Relaxed surfaces of Ti2VPd (P4/mmm)

Miller indices refer to the conventional cell with roughly a = 3.1 Å, c = 6.3 Å. A slab's termination, or an adsorbate's site, needn't be the most stable one. Unless it was free, the lattice is the bulk crystal's, which may come from another functional.

A (001) slab (8 Pd, 16 Ti and 8 V atoms), relaxed in r2SCAN with the first 16 atoms held:
32
Lattice="4.4164 0 0 0 8.8702 0 0 0 25.6284" pbc="T T F"
Ti 0 0 10.372
Ti 2.208 2.218 10.372
Ti 0 4.435 10.372
Ti 2.208 6.653 10.372
Pd 0 2.222 12
Pd 2.208 4.43 12
Pd 0 6.657 12
Pd 2.208 8.865 12
Ti 0 0 13.628
Ti 2.208 2.218 13.628
Ti 0 4.435 13.628
Ti 2.208 6.653 13.628
V 0 2.257 15.139
V 2.208 4.396 15.139
V 0 6.692 15.139
V 2.208 8.831 15.139
Ti 2.208 2.224 7.411
Ti 0 4.428 7.411
Ti 2.208 6.659 7.411
Ti 0 8.863 7.411
V 0 2.247 8.85
V 2.208 4.405 8.85
V 0 6.683 8.85
V 2.208 8.84 8.85
Ti 2.208 2.221 16.697
Ti 0 4.432 16.697
Ti 2.208 6.656 16.697
Ti 0 8.867 16.697
Pd 2.208 0.004 18.1
Pd 0 2.213 18.1
Pd 2.208 4.439 18.1
Pd 0 6.648 18.1

A (110) slab (8 Pd, 16 Ti and 8 V atoms), relaxed in r2SCAN:
32
Lattice="4.4164 0 0 0 6.2784 0 0 0 30.2219" pbc="T T F"
Ti 0 1.548 7.379
Ti 0 4.73 7.379
V 2.208 0 7.458
Pd 2.208 3.139 7.51
V 0 0 9.461
Ti 2.208 1.51 9.566
Pd 0 3.139 9.584
Ti 2.208 4.769 9.566
V 2.208 0 11.843
Ti 0 1.503 11.785
Pd 2.208 3.139 11.785
Ti 0 4.775 11.785
V 0 0 13.961
Ti 2.208 1.516 14.003
Pd 0 3.139 13.992
Ti 2.208 4.763 14.003
Ti 0 1.516 16.219
Pd 2.208 3.139 16.23
Ti 0 4.763 16.219
V 2.208 0 16.26
V 0 0 18.379
Ti 2.208 1.503 18.437
Pd 0 3.139 18.437
Ti 2.208 4.775 18.437
Pd 2.208 3.139 20.638
Ti 0 1.51 20.656
Ti 0 4.769 20.656
V 2.208 0 20.76
Pd 0 3.139 22.711
V 0 0 22.763
Ti 2.208 1.548 22.842
Ti 2.208 4.73 22.842

A (102) slab (20 Pd, 40 Ti and 20 V atoms), relaxed in r2SCAN:
80
Lattice="10.8673 0 0 3.6272 10.2117 0 0 0 23.6486" pbc="T T F"
Ti 11.79 4.458 7.327
Ti 8.169 9.564 7.327
Ti 2.739 1.894 7.351
V 5.466 1.87 7.445
Ti 8.204 1.909 7.446
V 3.595 4.51 7.432
Ti 6.339 4.473 7.448
Ti 4.584 7.014 7.446
Ti 9.986 6.999 7.351
V 12.713 6.976 7.445
V 10.842 9.615 7.432
Ti 13.587 9.579 7.448
Pd 10.888 1.902 7.557
Pd 9.06 4.453 7.569
Pd 7.268 7.007 7.557
Pd 5.44 9.559 7.569
Ti 4.532 3.182 9.532
Ti 11.779 8.288 9.532
Pd 3.634 0.597 9.583
Ti 6.372 0.605 9.595
V 9.007 0.595 9.575
V 7.237 3.13 9.621
Pd 1.814 3.17 9.565
Ti 2.752 5.71 9.595
V 5.387 5.701 9.575
Pd 10.881 5.703 9.583
V 3.617 8.236 9.621
Pd 9.061 8.276 9.565
Ti 0.866 0.581 9.663
Ti 9.915 3.13 9.654
Ti 8.114 5.686 9.663
Ti 6.295 8.236 9.654
Pd 5.419 1.885 11.817
Ti 8.168 1.894 11.78
Pd 3.623 4.412 11.831
V 9.011 4.43 11.797
Ti 6.353 4.45 11.788
Ti 4.548 7 11.78
Pd 12.667 6.991 11.817
V 5.391 9.536 11.797
Pd 10.871 9.518 11.831
Ti 13.601 9.556 11.788
Ti 2.69 1.847 11.861
V 10.9 1.868 11.852
Ti 11.743 4.404 11.869
V 7.28 6.973 11.852
Ti 9.937 6.953 11.861
Ti 8.122 9.51 11.869
Ti 0.929 0.611 13.986
V 1.806 3.168 14.028
Ti 9.995 3.168 13.994
Ti 8.177 5.717 13.986
Ti 6.375 8.274 13.994
V 9.053 8.274 14.028
V 3.656 0.597 14.074
Ti 6.291 0.587 14.053
Pd 9.029 0.595 14.065
Ti 4.511 3.116 14.116
Pd 7.229 3.128 14.083
Ti 2.671 5.693 14.053
Pd 5.409 5.7 14.065
V 10.903 5.702 14.074
Pd 3.609 8.234 14.083
Ti 11.758 8.222 14.116
Pd 10.85 1.845 16.08
Pd 9.022 4.396 16.091
Pd 7.23 6.951 16.08
Pd 5.402 9.502 16.091
Ti 2.704 1.824 16.2
V 5.448 1.788 16.216
V 3.577 4.428 16.203
Ti 11.706 4.389 16.203
Ti 9.951 6.93 16.2
V 12.695 6.894 16.216
Ti 8.086 9.495 16.203
V 10.825 9.534 16.203
Ti 8.121 1.839 16.322
Ti 6.304 4.404 16.298
Ti 4.501 6.945 16.322
Ti 13.551 9.51 16.298

A (101) slab (16 Pd, 32 Ti and 16 V atoms), relaxed in r2SCAN with the first 24 atoms held:
64
Lattice="7.6761 0 0 -2.5943 11.4399 0 0 0 25.202" pbc="T T F"
Pd 0.027 1.733 10.822
Pd 1.297 4.6 10.828
Pd 2.568 7.453 10.822
Pd 3.838 10.32 10.828
Ti 5.1 1.187 11.499
Ti 6.371 4.048 11.499
Ti -0.035 6.907 11.499
Ti 1.236 9.768 11.499
V 2.594 0.565 12.201
V 5.135 6.285 12.201
V 3.865 3.487 12.25
V -1.27 9.207 12.25
Ti 0.088 0.004 12.952
Ti 1.359 2.865 12.952
Ti 2.629 5.724 12.952
Ti 3.899 8.585 12.952
Pd 6.432 2.319 13.629
Pd 0.027 5.172 13.623
Pd 1.297 8.039 13.629
Pd 2.568 10.892 13.623
Ti 3.83 1.767 14.3
Ti 5.1 4.626 14.3
Ti -1.305 7.487 14.3
Ti -0.035 10.346 14.3
Ti 4.027 1.69 7.525
Ti 5.216 4.465 7.509
Ti -1.108 7.41 7.525
Ti 0.081 10.185 7.509
Pd 1.437 1.106 8.145
Pd 3.978 6.826 8.145
Pd 2.641 3.976 8.167
Pd 5.181 9.696 8.167
Ti 6.41 0.614 8.586
Ti -0.027 3.442 8.601
Ti 1.274 6.334 8.586
Ti 2.514 9.162 8.601
V 5.177 2.854 9.462
V -1.229 5.696 9.493
V 0.041 8.574 9.462
V 1.312 11.416 9.493
Ti 2.62 2.283 10.137
Ti 3.869 5.151 10.14
Ti 5.161 8.003 10.137
Ti -1.267 10.871 10.14
V 1.306 1.206 15.05
V 2.573 4.026 15.025
V 3.847 6.926 15.05
V 5.114 9.746 15.025
Ti 6.477 0.601 15.74
Ti 0.051 3.434 15.716
Ti 1.342 6.321 15.74
Ti 2.592 9.154 15.716
Pd 3.83 0.044 16.358
Pd 5.097 2.924 16.36
Pd -1.305 5.764 16.358
Pd -0.038 8.644 16.36
Ti 2.558 2.309 17.038
Ti 3.789 5.244 17.035
Ti 5.099 8.029 17.038
Ti -1.347 10.964 17.035
V -0.036 1.848 17.69
V 1.199 4.595 17.676
V 2.505 7.568 17.69
V 3.74 10.315 17.676
